Relaxed point defects in Zn2SnSiN4 (Pmn21)

Each is one defect in a periodic cell, named by the atoms that it adds and removes. Nearby atoms may have rearranged, and its site needn't be the most stable one. Unless it was free, the lattice is the bulk crystal's, which may come from another functional.

In in place of one Sn atom (InN32Si8Sn7Zn16, charge -1), loosely relaxed in r2SCAN:
64
Lattice="6.3482 5.6235 -5.2562 6.3482 -5.6235 -5.2562 -6.3482 5.6235 -5.2562" pbc="T T T"
N 6.346 3.805 -14.019
N 4.543 6.594 -13.754
Zn 4.743 4.711 -13.15
N 3.176 1.819 -11.397
N 9.516 1.818 -11.396
N 3.164 7.438 -11.4
N 6.346 2.124 -11.08
N 1.426 4.623 -11.115
N 4.92 4.621 -11.104
Zn 1.572 0.938 -10.496
Zn 4.767 0.928 -10.513
Zn 7.925 0.927 -10.512
Zn 11.121 0.939 -10.496
Sn 3.17 3.671 -10.513
Si -0.006 3.797 -10.497
Si 6.346 3.787 -10.513
Zn 1.58 6.546 -10.511
Zn 4.777 6.563 -10.526
Si -0.002 9.411 -10.505
N 6.345 3.813 -8.769
N -0.002 3.851 -8.783
N 6.345 -1.79 -8.748
N 3.175 -2.133 -8.455
N 9.516 -2.131 -8.453
N 1.801 0.97 -8.498
N 4.618 1.01 -8.474
N 8.073 1.01 -8.473
N -1.754 6.621 -8.471
N 1.75 6.62 -8.472
N 4.593 6.619 -8.469
N 3.179 3.495 -8.447
Zn 1.6 -0.913 -7.895
Zn 4.741 -0.92 -7.891
Zn 7.948 -0.92 -7.889
Si 3.171 1.82 -7.892
Si 9.521 1.821 -7.894
In -0.002 1.936 -7.881
Sn 6.346 1.964 -7.879
Zn -1.579 4.67 -7.891
Zn 1.576 4.669 -7.889
Zn 4.747 4.695 -7.888
Si 3.172 7.457 -7.88
Sn -0.001 7.573 -7.891
N 3.179 1.815 -6.143
N 4.913 -0.998 -5.861
N 6.347 -3.49 -5.832
N 1.424 -1.004 -5.847
N 6.347 2.123 -5.81
N -4.93 4.621 -5.85
N -1.425 4.621 -5.84
N 1.42 4.62 -5.839
N 4.925 4.621 -5.85
N -0.002 2.115 -5.744
Sn 3.174 -1.956 -5.256
Zn 1.566 0.938 -5.271
Zn 4.764 0.924 -5.255
Sn -3.177 3.668 -5.266
Sn 3.173 3.668 -5.265
Si -0.003 3.768 -5.239
N 3.163 -2.127 -3.19
N 1.751 0.996 -3.213
Zn 1.595 -0.928 -2.631
Si 3.172 1.835 -2.625
Sn -0.003 1.961 -2.65

In in place of one Sn atom (InN32Si8Sn7Zn16, charge +1), loosely relaxed in r2SCAN:
64
Lattice="6.3482 5.6235 -5.2562 6.3482 -5.6235 -5.2562 -6.3482 5.6235 -5.2562" pbc="T T T"
N 6.338 3.788 -14.012
N 4.425 6.534 -13.795
Zn 4.708 4.659 -13.163
N 3.187 1.835 -11.415
N 9.492 1.804 -11.381
N 3.154 7.425 -11.393
N 6.335 2.127 -11.069
N 1.483 4.597 -11.135
N 4.975 4.641 -11.135
Zn 1.534 0.948 -10.602
Si 0.151 3.619 -10.568
Zn 4.74 0.937 -10.505
Zn 7.903 0.926 -10.499
Zn 11.132 0.933 -10.528
Sn 3.237 3.689 -10.515
Si 6.375 3.794 -10.513
Zn 1.54 6.526 -10.531
Zn 4.697 6.511 -10.458
Si 0.003 9.404 -10.505
N 0.645 3.208 -8.87
N 6.408 3.817 -8.776
N 6.33 -1.714 -8.741
N 1.52 1.818 -8.747
N 9.506 -2.141 -8.482
N 4.443 1.012 -8.486
N 7.993 1.03 -8.467
N -1.762 6.608 -8.5
N 1.725 6.609 -8.479
N 4.573 6.644 -8.47
N 3.192 -2.124 -8.415
N 3.374 3.677 -8.442
Zn 7.96 -0.904 -7.894
Si 9.442 1.801 -7.883
Sn 6.249 1.968 -7.902
Si 3.127 2.056 -7.927
Zn 1.668 4.673 -7.891
Si 3.16 7.436 -7.857
Sn -0.026 7.535 -7.874
Zn 1.559 -1.191 -7.804
Zn 4.755 -0.893 -7.809
Zn -1.807 4.774 -7.781
Zn 4.882 4.782 -7.847
In -0.3 1.783 -7.623
N 3.144 1.845 -6.199
N 6.323 -3.571 -5.993
N 1.477 -1 -5.853
N 1.416 4.626 -5.863
N 6.328 2.123 -5.83
N -4.9 4.621 -5.803
N -1.429 4.621 -5.848
N 4.947 4.625 -5.831
N 5.037 -1.058 -5.675
N -0.024 2.108 -5.601
Zn 1.607 0.934 -5.272
Zn 4.758 0.926 -5.289
Sn 3.179 3.694 -5.278
Sn 3.229 -1.985 -5.233
Sn -3.167 3.641 -5.229
Si 0.003 3.809 -5.223
N 3.205 -2.14 -3.171
N 1.764 0.977 -3.235
Sn -0.003 1.98 -2.786
Zn 1.602 -0.926 -2.606
Si 3.156 1.844 -2.638
